Relaxed point defects in Na2MgCu2Si2Se6 (C2)

Each is one defect in a periodic cell, named by the atoms that it adds and removes. Nearby atoms may have rearranged, and its site needn't be the most stable one. Unless it was free, the lattice is the bulk crystal's, which may come from another functional.

Mg in place of one Cu atom (Cu7Mg5Na8Se24Si8, charge -1), loosely relaxed in r2SCAN+rVV10:
52
Lattice="-5.4974 -5.7326 7.662 -5.4974 5.7326 7.662 -7.7122 -5.7326 -7.6631" pbc="T T T"
Si -7.745 -5.894 -6.573
Na -8.834 -3.826 -3.804
Se -11.11 -7.547 -1.797
Se -7.737 -5.809 -1.784
Se -7.8 -1.836 -1.816
Se -11.024 -3.749 -1.686
Cu -6.582 -3.796 -1.313
Si -9.954 -5.686 -1.139
Mg -2.705 -2.162 -0.094
Mg -13.187 -7.634 0.017
Mg -9.888 -1.943 0.006
Mg -13.236 -3.658 0.972
Si -9.891 -5.758 1.156
Si -6.581 -0.067 1.154
Cu -6.559 -3.829 1.37
Se -12.273 -9.581 1.709
Se -8.733 -7.628 1.76
Se -8.888 -3.787 1.793
Se -5.378 -1.86 1.827
Se -8.777 -0.171 1.831
Se -2.203 -0.234 1.814
Se -12.07 -5.849 1.897
Se -11.917 -1.714 2.107
Na -10.997 -7.811 3.817
Na -7.709 1.861 3.795
Na -10.923 -3.852 3.917
Na -4.591 -3.857 3.908
Na -14.329 -1.966 3.942
Na -7.614 -1.969 3.904
Se -9.907 -5.872 5.835
Se -16.528 -5.878 5.915
Se -13.099 -3.777 5.915
Se -9.959 -1.78 5.861
Se -6.563 0.062 5.861
Se -6.481 -3.688 6.026
Se -9.746 2.011 5.966
Cu -15.439 -3.821 6.322
Cu -8.817 -3.821 6.285
Cu -6.029 2.627 6.357
Si -12.076 -5.756 6.524
Si -8.726 0.024 6.541
Mg -12.082 -1.95 7.633
Si -8.789 -0.055 8.842
Cu -15.44 -3.891 9.021
Cu -8.771 -3.91 8.978
Se -11.099 -3.8 9.405
Se -10.995 -0.18 9.402
Se -7.595 -1.913 9.451
Se -7.892 1.804 9.797
Na -9.785 -2.032 11.435
Se -12.312 -1.291 12.606
Si -11.075 -0.145 14.103

Mg in place of one Si atom (Cu8Mg5Na8Se24Si7, charge +2), relaxed in r2SCAN+rVV10:
52
Lattice="-5.4974 -5.7326 7.662 -5.4974 5.7326 7.662 -7.7122 -5.7326 -7.6631" pbc="T T T"
Mg -7.73 -5.71 -6.733
Na -8.695 -3.886 -3.89
Se -11.113 -7.501 -1.793
Se -7.689 -5.853 -1.766
Se -10.852 -3.761 -1.764
Se -7.884 -1.809 -1.804
Cu -6.659 -3.772 -1.323
Si -9.869 -5.724 -1.107
Mg -13.048 -7.528 0.109
Mg -9.886 -2.034 0.057
Mg -3.438 -1.896 0.058
Si -6.66 0.03 1.128
Si -9.88 -5.716 1.193
Cu -6.532 -3.865 1.344
Cu -13.166 -3.819 1.308
Se -12.1 -9.378 1.691
Se -8.843 -3.763 1.829
Se -11.926 -1.922 1.779
Se -2.392 -0.216 1.832
Se -8.866 -0.117 1.822
Se -8.672 -7.521 1.878
Se -12.035 -5.801 1.927
Se -5.514 -1.813 1.871
Na -11.041 -7.784 3.83
Na -4.28 -3.551 3.791
Na -14.189 -1.943 3.781
Na -11.042 -3.748 3.855
Na -7.807 -1.958 3.887
Na -7.751 1.922 3.882
Se -9.972 -5.884 5.834
Se -16.567 -5.829 5.779
Se -13.157 -3.741 5.933
Se -10.035 -1.824 5.902
Se -6.641 -0.155 5.873
Se -6.561 -3.778 5.974
Se -9.82 1.981 5.961
Se -6.663 3.825 5.993
Cu -15.482 -3.787 6.281
Cu -8.908 -3.845 6.308
Cu -5.44 1.816 6.3
Si -12.161 -5.733 6.5
Si -8.831 -0.007 6.572
Mg -12.117 -1.9 7.695
Cu -15.295 -3.777 8.933
Si -8.761 -0.023 8.862
Cu -8.816 -3.911 8.991
Se -11.144 -3.75 9.449
Se -7.597 -1.925 9.416
Se -7.761 1.972 9.414
Se -10.926 -0.131 9.637
Na -9.713 -2.19 11.434
Si -11.073 -0.01 13.364

Mg in place of one Si atom (Cu8Mg5Na8Se24Si7, charge -4), loosely relaxed in r2SCAN+rVV10:
52
Lattice="-5.4974 -5.7326 7.662 -5.4974 5.7326 7.662 -7.7122 -5.7326 -7.6631" pbc="T T T"
Mg -8 -5.659 -6.174
Na -8.776 -3.569 -3.811
Se -11.148 -7.601 -1.769
Se -7.702 -5.868 -1.795
Se -7.891 -1.818 -1.752
Se -10.965 -3.74 -1.742
Cu -6.63 -3.798 -1.419
Si -9.932 -5.746 -1.229
Mg -10.084 -1.876 0.053
Mg -3.093 -0.787 0.224
Si -6.553 0.051 1.044
Si -9.917 -5.714 1.066
Cu -6.54 -3.796 1.234
Cu -13.184 -3.752 1.321
Se -5.361 -1.796 1.639
Se -12.103 -5.813 1.713
Se -8.863 -3.747 1.668
Se -8.747 -0.088 1.739
Se -12.163 -9.327 1.755
Se -8.659 -7.495 1.755
Se -11.949 -1.848 1.897
Se -2.395 -0.075 2.805
Na -11.077 -7.778 3.71
Na -11.016 -3.695 3.734
Na -4.288 -3.771 3.765
Na -14.164 -2.149 3.842
Na -7.744 -1.987 3.756
Na -7.74 1.963 3.787
Se -10.106 -5.812 5.372
Se -6.441 -3.722 5.583
Se -6.646 -0.122 5.778
Se -9.835 1.907 5.754
Se -6.83 3.922 5.756
Se -16.634 -5.898 5.856
Se -13.189 -3.747 5.927
Se -9.911 -1.978 5.921
Cu -15.52 -3.894 6.344
Cu -5.619 1.967 6.285
Si -12.103 -5.719 6.39
Si -8.853 -0.025 6.45
Si -5.711 -5.677 6.617
Cu -8.632 -4.187 6.585
Mg -5.568 -2.034 7.626
Mg -12.043 -1.916 7.644
Si -8.751 0.04 8.75
Cu -8.679 -4.102 8.927
Cu -15.358 -3.767 8.994
Se -11.131 -3.729 9.445
Se -7.659 -1.842 9.424
Se -10.946 -0.09 9.446
Se -7.797 2.03 9.37
Na -9.934 -1.996 11.492

Mg in place of one Si atom (Cu8Mg5Na8Se24Si7, charge -1, atomic moments summing to 0.5 μB), relaxed in r2SCAN+rVV10:
52
Lattice="-5.4974 -5.7326 7.662 -5.4974 5.7326 7.662 -7.7122 -5.7326 -7.6631" pbc="T T T"
Mg -7.661 -5.744 -6.29
Na -8.798 -3.772 -3.894
Se -7.73 -5.852 -1.863
Se -11.117 -7.555 -1.837
Se -10.904 -3.758 -1.784
Se -7.842 -1.817 -1.807
Cu -6.643 -3.806 -1.367
Si -9.912 -5.738 -1.169
Mg -13.133 -7.669 0.047
Mg -9.965 -1.968 0.066
Mg -3.301 -1.845 0.081
Si -9.888 -5.734 1.127
Si -6.639 -0.008 1.152
Cu -6.526 -3.876 1.308
Cu -13.195 -3.839 1.356
Se -8.826 -3.795 1.72
Se -12.114 -9.319 1.788
Se -8.627 -7.506 1.796
Se -12.053 -5.847 1.826
Se -5.462 -1.845 1.81
Se -8.821 -0.114 1.813
Se -11.876 -2.002 1.87
Se -2.356 -0.154 1.872
Na -11.003 -7.727 3.826
Na -10.966 -3.825 3.809
Na -4.393 -3.759 3.799
Na -14.273 -2.019 3.766
Na -7.757 -2.007 3.792
Na -7.749 1.924 3.82
Se -16.531 -5.859 5.807
Se -9.937 -5.851 5.848
Se -10.013 -1.81 5.848
Se -6.62 -0.132 5.816
Se -6.725 3.89 5.832
Se -13.114 -3.758 5.885
Se -6.512 -3.726 5.875
Se -9.799 2.002 5.937
Cu -15.446 -3.817 6.311
Cu -8.837 -3.806 6.333
Cu -5.527 1.913 6.307
Si -12.13 -5.736 6.521
Si -8.8 0.008 6.517
Mg -12.111 -1.91 7.636
Si -8.775 -0.021 8.807
Cu -15.322 -3.76 9.038
Cu -8.838 -3.836 9.051
Se -11.173 -3.744 9.423
Se -7.598 -1.866 9.422
Se -7.793 1.961 9.413
Se -10.947 -0.161 9.496
Na -9.895 -2.056 11.475
Si -11.025 0.007 14.05

Mg in place of one Si atom (Cu8Mg5Na8Se24Si7, charge -3, atomic moments summing to 0.5 μB), loosely relaxed in r2SCAN+rVV10:
52
Lattice="-5.4974 -5.7326 7.662 -5.4974 5.7326 7.662 -7.7122 -5.7326 -7.6631" pbc="T T T"
Mg -7.827 -5.705 -6.197
Na -8.792 -3.623 -3.847
Se -7.738 -5.858 -1.851
Se -11.143 -7.571 -1.806
Se -10.971 -3.751 -1.769
Se -7.893 -1.826 -1.781
Cu -6.638 -3.809 -1.424
Si -9.939 -5.735 -1.199
Mg -10.068 -1.906 0.042
Mg -3.112 -0.952 0.135
Si -9.908 -5.713 1.094
Si -6.614 0.024 1.088
Cu -6.527 -3.814 1.227
Cu -13.21 -3.785 1.339
Se -8.84 -3.759 1.674
Se -5.384 -1.803 1.66
Se -12.137 -9.306 1.79
Se -8.642 -7.491 1.76
Se -12.082 -5.819 1.769
Se -8.792 -0.1 1.785
Se -11.904 -1.932 1.919
Se -2.374 -0.093 2.504
Na -11.034 -7.751 3.765
Na -10.979 -3.769 3.773
Na -4.342 -3.772 3.765
Na -14.211 -2.14 3.813
Na -7.728 -1.997 3.767
Na -7.747 1.955 3.807
Se -10.055 -5.832 5.587
Se -6.471 -3.716 5.681
Se -16.602 -5.885 5.82
Se -6.642 -0.111 5.79
Se -9.832 1.948 5.809
Se -6.817 3.951 5.771
Se -13.178 -3.749 5.904
Se -9.961 -1.911 5.871
Cu -15.513 -3.861 6.336
Cu -5.623 1.98 6.309
Si -12.156 -5.729 6.448
Cu -8.732 -3.977 6.487
Si -8.843 0.001 6.456
Si -5.618 -5.687 6.604
Mg -12.075 -1.901 7.62
Mg -5.52 -2.008 7.651
Si -8.759 0.03 8.752
Cu -8.76 -3.98 8.94
Cu -15.343 -3.757 9.012
Se -11.151 -3.738 9.408
Se -7.645 -1.848 9.415
Se -10.948 -0.111 9.44
Se -7.813 2.021 9.367
Na -9.947 -1.999 11.476

Mg in place of one Se atom (Cu8Mg5Na8Se23Si8, charge +2), loosely relaxed in r2SCAN+rVV10:
52
Lattice="-5.4974 -5.7326 7.662 -5.4974 5.7326 7.662 -7.7122 -5.7326 -7.6631" pbc="T T T"
Si -7.674 -5.757 -6.443
Na -8.845 -3.61 -3.849
Se -10.948 -3.866 -1.893
Se -7.67 -5.931 -1.824
Se -7.771 -1.855 -1.754
Se -11.058 -7.7 -1.664
Cu -6.594 -3.849 -1.362
Si -9.889 -5.756 -1.189
Mg -9.929 -2.119 -0.191
Mg -3.269 -1.766 0.079
Cu -10.539 -8.494 0.597
Si -9.803 -5.676 1.111
Cu -6.516 -3.764 1.295
Cu -13.115 -3.803 1.4
Si -6.844 -0.051 1.451
Se -8.857 -3.683 1.712
Se -8.706 -7.537 1.796
Se -12.012 -5.844 1.761
Se -5.314 -1.82 1.779
Se -11.864 -1.802 1.91
Se -2.106 -0.116 1.959
Se -11.958 -9.73 2.086
Na -7.535 1.979 3.705
Na -4.426 -3.833 3.764
Na -14.33 -2.163 3.848
Na -7.513 -2.056 3.751
Na -11.004 -7.555 3.869
Na -10.938 -4.022 3.872
Mg -11.133 -0.02 3.985
Se -9.799 1.811 5.564
Se -9.935 -1.839 5.67
Se -6.54 -0.121 5.716
Se -16.534 -5.964 5.827
Se -13.023 -3.818 5.929
Se -6.716 3.911 5.922
Se -9.965 -5.907 5.969
Se -6.466 -3.76 5.987
Cu -15.323 -4.015 6.17
Cu -8.807 -3.898 6.301
Cu -5.54 1.926 6.347
Si -8.704 -0.035 6.403
Si -12.135 -5.78 6.789
Mg -5.576 -1.774 7.615
Mg -12.069 -2.033 7.709
Si -8.755 0.011 8.705
Cu -8.676 -3.839 8.947
Se -10.994 -3.812 9.338
Se -7.75 1.993 9.314
Se -7.544 -1.804 9.396
Se -10.945 -0.111 9.352
Na -9.992 -2.01 11.39
Si -10.979 -0.019 14.24

Mg in place of one Se atom (Cu8Mg5Na8Se23Si8, charge +4), loosely relaxed in r2SCAN+rVV10:
52
Lattice="-5.4974 -5.7326 7.662 -5.4974 5.7326 7.662 -7.7122 -5.7326 -7.6631" pbc="T T T"
Si -7.706 -5.758 -6.43
Na -8.864 -3.648 -3.86
Se -10.986 -3.891 -1.921
Se -7.71 -5.926 -1.825
Se -11.09 -7.694 -1.658
Se -7.823 -1.885 -1.704
Cu -6.617 -3.865 -1.377
Si -9.931 -5.758 -1.181
Mg -10.09 -2.173 -0.171
Mg -3.174 -1.9 0.008
Cu -10.633 -8.46 0.627
Si -9.833 -5.673 1.116
Si -6.007 0.011 1.054
Cu -6.549 -3.818 1.26
Cu -13.146 -3.829 1.402
Se -8.871 -3.661 1.694
Se -8.727 -7.549 1.764
Se -12.031 -5.855 1.784
Se -5.3 -1.893 1.912
Se -11.929 -1.823 1.931
Se -2.156 -0.153 1.924
Se -11.979 -9.756 2.124
Na -11.015 -7.6 3.843
Na -10.953 -3.977 3.825
Na -7.549 -2.191 3.831
Na -14.397 -2.149 3.839
Na -7.563 2.173 3.817
Na -4.335 -3.96 3.869
Mg -11.223 -0.04 4.019
Se -9.827 1.842 5.636
Se -9.98 -1.843 5.697
Se -6.6 -0.108 5.66
Se -16.511 -5.937 5.91
Se -9.914 -5.917 5.931
Se -13.037 -3.774 5.922
Se -6.673 3.929 5.909
Se -6.457 -3.748 5.995
Cu -15.33 -3.968 6.228
Cu -8.789 -3.881 6.229
Si -8.738 -0.036 6.407
Cu -5.568 1.907 6.352
Si -12.158 -5.773 6.528
Mg -5.605 -1.725 7.587
Mg -12.118 -1.928 7.678
Si -8.771 -0.008 8.706
Cu -8.621 -3.84 8.935
Se -7.772 1.958 9.339
Se -10.966 -3.696 9.435
Se -7.548 -1.802 9.407
Se -10.954 -0.12 9.398
Na -9.832 -1.914 11.49
Si -10.972 0.004 14.265

Mg in place of one Se atom (Cu8Mg5Na8Se23Si8, charge -2), relaxed in r2SCAN+rVV10:
52
Lattice="-5.4974 -5.7326 7.662 -5.4974 5.7326 7.662 -7.7122 -5.7326 -7.6631" pbc="T T T"
Si -7.876 -5.69 -6.459
Na -8.946 -3.815 -3.744
Se -7.724 -1.778 -1.828
Se -7.727 -5.82 -1.743
Se -11.013 -7.495 -1.637
Se -10.862 -3.695 -1.59
Cu -6.582 -3.786 -1.334
Si -9.851 -5.662 -0.791
Mg -3.33 -1.861 -0.092
Mg -9.784 -1.6 -0.096
Mg -13.093 -7.649 0.093
Cu -13.308 -4.068 1.332
Cu -6.738 -3.661 1.338
Si -6.649 0.16 1.314
Cu -8.895 0.568 1.354
Si -9.533 -5.771 1.556
Se -5.346 -1.774 1.665
Se -12.015 -5.922 1.795
Se -9.042 -3.266 1.792
Se -2.341 -0.111 1.78
Se -12.381 -9.567 1.947
Se -12.391 -1.928 1.875
Mg -10.282 -0.831 2.802
Na -7.512 2.021 3.648
Na -10.93 -7.764 3.707
Na -7.386 -1.87 3.723
Na -11.07 -4.072 3.753
Na -4.436 -3.653 3.819
Na -14.483 -1.954 3.939
Se -9.961 -1.681 5.442
Se -9.934 -5.822 5.811
Se -16.562 -5.613 5.838
Se -13.098 -3.787 5.77
Se -9.75 2.039 5.773
Se -6.667 3.981 5.814
Se -6.571 -0.048 5.858
Se -6.547 -3.652 5.976
Cu -8.922 -3.723 6.198
Cu -5.482 1.993 6.347
Si -8.797 0.055 6.388
Si -12.101 -5.664 6.633
Cu -15.353 -3.779 7.024
Mg -12.433 -2.026 7.726
Si -8.948 0.009 8.7
Cu -8.536 -3.671 8.829
Se -14.552 -2.749 9.104
Se -10.838 -3.6 9.152
Se -7.92 1.973 9.312
Se -11.169 -0.049 9.363
Se -7.587 -1.649 9.5
Na -9.865 -1.927 11.461
Si -11.018 0.088 14.224

Mg in place of one Se atom (Cu8Mg5Na8Se23Si8, charge -4), loosely relaxed in r2SCAN+rVV10:
52
Lattice="-5.4974 -5.7326 7.662 -5.4974 5.7326 7.662 -7.7122 -5.7326 -7.6631" pbc="T T T"
Si -7.706 -5.687 -6.594
Na -8.836 -3.637 -3.768
Se -7.677 -1.75 -1.979
Se -11.087 -7.453 -1.822
Se -7.689 -5.822 -1.814
Se -10.865 -3.671 -1.688
Cu -6.635 -3.742 -1.456
Si -9.885 -5.693 -1.141
Mg -13.101 -7.578 -0.089
Mg -9.422 -1.982 -0.149
Mg -3.385 -1.748 -0.125
Si -6.514 0.037 0.514
Si -9.799 -5.707 1.166
Cu -6.567 -3.708 1.201
Cu -13.186 -3.888 1.328
Si -8.615 -0.079 1.587
Se -5.304 -1.787 1.689
Se -12.297 -9.437 1.808
Se -8.786 -7.626 1.822
Se -12.026 -5.864 1.776
Se -8.919 -3.691 1.841
Se -2.156 -0.043 1.755
Se -12.113 -1.819 1.878
Mg -10.42 -0.435 3.322
Na -7.393 -1.903 3.634
Na -7.519 1.866 3.615
Na -4.353 -3.686 3.706
Na -14.404 -2.031 3.893
Na -10.969 -7.535 3.959
Na -11.151 -4.194 4.075
Se -16.523 -5.716 5.547
Se -9.91 -1.777 5.594
Se -9.751 2.013 5.724
Se -13.241 -3.716 5.772
Se -6.548 -0.071 5.772
Se -6.639 3.929 5.799
Se -9.776 -5.805 5.853
Se -6.366 -3.68 5.858
Cu -8.686 -3.824 6.059
Cu -5.468 1.958 6.31
Si -8.76 0.068 6.359
Cu -14.679 -5.037 7.102
Mg -12.351 -2.186 7.565
Si -8.837 0.034 8.654
Cu -8.717 -3.737 8.776
Se -7.802 2.018 9.233
Cu -15.455 -4.017 9.293
Se -11 -3.72 9.259
Se -7.556 -1.74 9.312
Se -11.017 -0.085 9.293
Na -9.9 -1.978 11.351
Si -10.881 0.014 14.069

Mg in place of one Se atom (Cu8Mg5Na8Se23Si8, charge +3, atomic moments summing to 0.5 μB), relaxed in r2SCAN+rVV10:
52
Lattice="-5.4974 -5.7326 7.662 -5.4974 5.7326 7.662 -7.7122 -5.7326 -7.6631" pbc="T T T"
Si -7.691 -5.768 -6.432
Na -8.836 -3.628 -3.852
Se -10.965 -3.878 -1.919
Se -7.689 -5.933 -1.816
Se -11.075 -7.695 -1.665
Se -7.797 -1.872 -1.72
Cu -6.604 -3.86 -1.363
Si -9.91 -5.754 -1.19
Mg -10.012 -2.154 -0.19
Mg -3.244 -1.822 0.025
Cu -10.629 -8.462 0.619
Si -9.814 -5.672 1.107
Cu -6.524 -3.782 1.295
Si -6.501 -0.013 1.331
Cu -13.14 -3.821 1.388
Se -8.863 -3.671 1.706
Se -8.728 -7.55 1.773
Se -12.021 -5.85 1.755
Se -5.278 -1.866 1.857
Se -11.899 -1.827 1.918
Se -2.132 -0.141 1.945
Se -11.957 -9.766 2.116
Na -11.027 -7.579 3.847
Na -10.956 -4.012 3.847
Na -4.38 -3.912 3.82
Na -14.359 -2.17 3.849
Na -7.512 -2.128 3.786
Na -7.526 2.118 3.753
Mg -11.188 -0.038 4.017
Se -9.814 1.829 5.595
Se -9.95 -1.841 5.676
Se -6.57 -0.105 5.668
Se -16.522 -5.945 5.875
Se -9.95 -5.918 5.933
Se -13.029 -3.803 5.939
Se -6.693 3.924 5.92
Se -6.467 -3.754 5.993
Cu -15.327 -3.984 6.217
Cu -8.803 -3.901 6.258
Cu -5.549 1.921 6.343
Si -8.72 -0.031 6.397
Si -12.135 -5.782 6.675
Mg -5.603 -1.729 7.572
Mg -12.093 -1.994 7.703
Si -8.772 0.006 8.697
Cu -8.6 -3.833 8.928
Se -7.769 1.98 9.313
Se -10.937 -3.75 9.386
Se -7.538 -1.786 9.402
Se -10.955 -0.121 9.369
Na -9.901 -1.953 11.441
Si -10.975 -0.004 14.257

Mg in place of one Se atom (Cu8Mg5Na8Se23Si8, charge -1, atomic moments summing to 0.5 μB), relaxed in r2SCAN+rVV10:
52
Lattice="-5.4974 -5.7326 7.662 -5.4974 5.7326 7.662 -7.7122 -5.7326 -7.6631" pbc="T T T"
Si -7.864 -5.687 -6.445
Na -8.914 -3.811 -3.776
Se -7.728 -1.782 -1.897
Se -11.024 -7.483 -1.664
Se -7.719 -5.819 -1.744
Se -10.873 -3.737 -1.657
Cu -6.589 -3.781 -1.355
Si -9.849 -5.67 -0.818
Mg -9.813 -1.759 -0.202
Mg -3.338 -1.86 -0.067
Mg -13.089 -7.648 0.096
Si -6.741 0.11 1.186
Cu -6.717 -3.681 1.345
Cu -8.935 0.688 1.34
Cu -13.333 -4.016 1.36
Si -9.596 -5.748 1.539
Se -5.413 -1.737 1.696
Se -12.062 -5.904 1.787
Se -9.018 -3.203 1.792
Se -12.296 -1.91 1.803
Se -2.328 -0.136 1.811
Se -12.308 -9.598 1.95
Mg -10.204 -0.877 2.87
Na -10.915 -7.73 3.692
Na -11.053 -4.068 3.739
Na -7.546 2.089 3.707
Na -7.344 -1.946 3.812
Na -4.403 -3.664 3.851
Na -14.447 -1.961 3.913
Se -9.949 -1.691 5.485
Se -13.085 -3.757 5.745
Se -9.912 -5.813 5.811
Se -9.755 2.053 5.781
Se -6.652 3.989 5.834
Se -16.509 -5.61 5.943
Se -6.579 -0.034 5.852
Se -6.499 -3.659 5.979
Cu -8.869 -3.731 6.172
Si -8.792 0.076 6.406
Cu -5.489 1.997 6.362
Si -12.106 -5.665 6.532
Cu -15.363 -3.689 7.016
Mg -12.366 -2.012 7.7
Si -8.954 0 8.713
Cu -8.674 -3.75 8.884
Se -14.523 -2.643 9.083
Se -10.974 -3.682 9.26
Se -11.168 -0.067 9.387
Se -7.946 1.972 9.35
Se -7.647 -1.726 9.453
Na -9.865 -1.927 11.494
Si -11.001 0.084 14.251

Mg in place of one Se atom (Cu8Mg5Na8Se23Si8, charge -3, atomic moments summing to 0.5 μB), loosely relaxed in r2SCAN+rVV10:
52
Lattice="-5.4974 -5.7326 7.662 -5.4974 5.7326 7.662 -7.7122 -5.7326 -7.6631" pbc="T T T"
Si -7.692 -5.689 -6.586
Na -8.758 -3.549 -3.706
Se -11.037 -7.542 -1.78
Se -7.7 -5.848 -1.838
Se -10.884 -3.701 -1.756
Se -7.612 -1.731 -1.743
Cu -6.611 -3.797 -1.431
Si -9.897 -5.714 -1.144
Mg -13.103 -7.595 -0.085
Mg -9.657 -1.943 -0.124
Mg -3.301 -1.835 -0.039
Si -6.5 0.027 0.068
Si -9.81 -5.688 1.166
Cu -6.553 -3.74 1.22
Cu -13.146 -3.849 1.337
Si -8.574 -0.023 1.386
Se -5.359 -1.753 1.546
Se -12.28 -9.437 1.819
Se -8.76 -7.595 1.829
Se -12.033 -5.857 1.795
Se -8.904 -3.667 1.798
Se -12.005 -1.804 1.809
Se -2.116 -0.102 1.815
Mg -10.305 -0.292 3.281
Na -7.379 -1.852 3.56
Na -7.494 1.866 3.575
Na -4.411 -3.585 3.654
Na -10.955 -7.533 3.973
Na -11.071 -4.106 4.01
Na -14.288 -2.159 3.984
Se -16.631 -5.743 5.437
Se -9.938 -1.757 5.595
Se -9.744 1.964 5.724
Se -6.534 -0.082 5.775
Se -6.713 3.95 5.8
Se -6.478 -3.68 5.852
Se -13.117 -3.866 5.958
Se -9.959 -5.796 6.115
Cu -8.797 -3.804 6.226
Cu -5.502 1.991 6.308
Si -8.735 0.038 6.393
Cu -14.978 -5.003 7.012
Mg -12.241 -2.091 7.609
Si -8.802 0.016 8.692
Cu -8.669 -3.769 8.912
Cu -15.419 -3.951 9.239
Se -10.977 -3.796 9.15
Se -10.998 -0.104 9.302
Se -7.77 1.997 9.298
Se -7.524 -1.758 9.359
Na -9.963 -2.055 11.286
Si -10.956 0.044 14.065

Cu in place of one Na atom (Cu9Mg4Na7Se24Si8, charge +2), relaxed in r2SCAN+rVV10:
52
Lattice="-5.4974 -5.7326 7.662 -5.4974 5.7326 7.662 -7.7122 -5.7326 -7.6631" pbc="T T T"
Si -7.732 -5.671 -6.423
Cu -8.825 -7.176 -3.841
Na -8.814 -3.725 -3.838
Se -10.771 -7.457 -2.392
Se -7.698 -1.811 -1.963
Se -7.68 -5.881 -1.91
Se -10.884 -3.697 -1.803
Cu -6.577 -3.824 -1.412
Si -9.884 -5.675 -1.251
Mg -9.65 -1.944 -0.195
Mg -3.314 -1.989 0.051
Si -9.95 -5.767 1.04
Si -6.668 -0.064 1.122
Cu -6.631 -3.853 1.255
Cu -13.244 -3.735 1.536
Se -8.769 -7.621 1.654
Se -8.962 -3.772 1.66
Se -12.225 -9.431 1.794
Se -12.121 -5.818 1.77
Se -5.46 -1.875 1.798
Se -8.879 -0.2 1.757
Se -2.225 -0.11 1.897
Se -12.368 -1.727 2.388
Na -10.888 -7.716 3.799
Na -10.876 -3.884 3.842
Na -4.513 -3.898 3.81
Na -7.683 -2.026 3.833
Na -7.714 1.956 3.845
Se -13.02 -3.789 5.783
Se -9.829 -5.878 5.905
Se -16.47 -5.824 5.888
Se -9.933 -1.877 5.861
Se -6.53 -0.177 5.904
Se -9.741 1.921 5.891
Se -6.41 -3.762 5.986
Se -6.63 3.861 6.001
Cu -15.366 -3.725 6.12
Cu -8.736 -3.843 6.386
Cu -5.466 1.863 6.447
Si -12.046 -5.737 6.494
Si -8.747 -0.05 6.537
Mg -12.077 -2.014 7.611
Mg -5.729 -1.936 7.836
Si -8.85 -0.013 8.827
Cu -15.43 -3.884 8.855
Cu -8.884 -3.812 9.031
Se -11.066 -0.161 9.425
Se -11.197 -3.823 9.456
Se -7.874 1.942 9.531
Se -7.697 -1.829 9.592
Na -10.007 -1.99 11.523
Si -10.932 -0.029 14.273

Cu in place of one Na atom (Cu9Mg4Na7Se24Si8, charge -2), loosely relaxed in r2SCAN+rVV10:
52
Lattice="-5.4974 -5.7326 7.662 -5.4974 5.7326 7.662 -7.7122 -5.7326 -7.6631" pbc="T T T"
Si -7.744 -5.412 -6.186
Cu -8.862 -4.065 -4.742
Se -11.115 -7.436 -2.056
Se -10.824 -3.749 -1.803
Se -7.884 -1.818 -1.802
Se -7.672 -5.899 -1.742
Cu -6.688 -3.795 -1.351
Si -9.876 -5.742 -1.181
Mg -13.093 -7.676 -0.107
Mg -3.396 -2.015 -0.125
Mg -9.987 -1.838 0.014
Si -9.917 -5.712 1.133
Se -11.53 -9.368 1.181
Si -6.559 -0.084 1.195
Cu -13.162 -3.656 1.325
Cu -6.653 -3.942 1.355
Se -2.467 -0.361 1.581
Se -12.127 -5.774 1.733
Se -8.972 -3.701 1.731
Se -5.441 -1.974 1.791
Se -12.001 -1.684 1.872
Se -8.703 -0.125 1.925
Se -8.546 -7.296 2.043
Na -11.351 -7.923 3.66
Na -11.152 -3.747 3.837
Na -14.334 -1.811 3.754
Na -4.387 -3.889 3.872
Na -7.702 -2.087 3.86
Na -7.684 1.978 3.89
Se -10.054 -5.877 5.712
Se -6.629 -0.129 5.81
Se -16.634 -5.874 5.874
Se -6.528 -3.807 5.919
Se -10.004 -1.902 5.909
Se -9.845 1.895 5.851
Se -6.665 3.884 5.987
Se -13.293 -3.771 6.075
Cu -5.439 1.885 6.324
Cu -8.853 -3.929 6.354
Si -8.805 -0.059 6.535
Si -12.181 -5.745 6.557
Cu -15.763 -3.741 6.608
Mg -12.137 -1.944 7.729
Cu -14.657 -3.648 8.814
Si -8.707 -0.068 8.835
Cu -8.766 -3.911 9.11
Se -7.784 1.934 9.438
Se -11.097 -3.795 9.473
Se -7.48 -1.954 9.458
Se -10.903 -0.188 9.51
Na -9.834 -2.048 11.535
Si -11.042 0.013 14.46

Cu in place of one Na atom (Cu9Mg4Na7Se24Si8, charge -4), loosely relaxed in r2SCAN+rVV10:
52
Lattice="-5.4974 -5.7326 7.662 -5.4974 5.7326 7.662 -7.7122 -5.7326 -7.6631" pbc="T T T"
Si -7.619 -5.733 -6.388
Cu -9.427 -3.959 -4.117
Se -7.771 -5.861 -1.775
Se -11.034 -7.724 -1.74
Se -11.088 -3.938 -1.597
Cu -7.363 -3.443 -1.39
Se -5.05 -3.552 -1.206
Si -9.917 -5.846 -1.097
Mg -9.55 -2.033 -0.413
Mg -13.14 -7.7 0.034
Mg -3.492 -1.908 0.087
Cu -6.363 -3.648 0.928
Si -6.5 0.039 1.078
Si -9.825 -5.73 1.196
Cu -13.098 -3.795 1.386
Se -8.754 -3.73 1.648
Se -8.733 -0.145 1.693
Se -12.093 -9.477 1.755
Se -8.623 -7.531 1.926
Se -11.92 -1.813 1.922
Se -11.975 -5.82 1.969
Se -5.359 -1.68 2.086
Se -2.075 -0.057 2.081
Na -4.355 -3.881 3.789
Na -14.171 -2.105 3.938
Na -7.756 -1.924 3.856
Na -7.597 1.859 3.853
Na -10.899 -3.813 3.987
Na -11.148 -7.749 4.084
Se -13.999 -7.927 4.707
Se -10.021 -1.713 5.834
Se -16.597 -5.935 5.89
Se -6.446 -3.845 5.91
Se -6.388 -0.386 5.891
Si -8.765 0.354 6.025
Se -6.763 3.798 5.993
Se -9.75 -5.707 6.063
Se -13.011 -3.767 6.052
Cu -15.32 -3.974 6.338
Cu -8.773 -3.602 6.447
Cu -5.682 1.764 6.447
Si -12.103 -5.974 6.451
Mg -12.027 -1.838 7.671
Si -8.767 0.112 8.368
Cu -15.266 -3.792 9
Cu -8.72 -3.781 9.053
Se -7.608 -1.698 9.21
Se -7.741 2 9.347
Se -10.844 -0.049 9.408
Se -11.058 -3.686 9.475
Na -9.517 -2.035 11.448
Si -11.059 -0.091 14.298
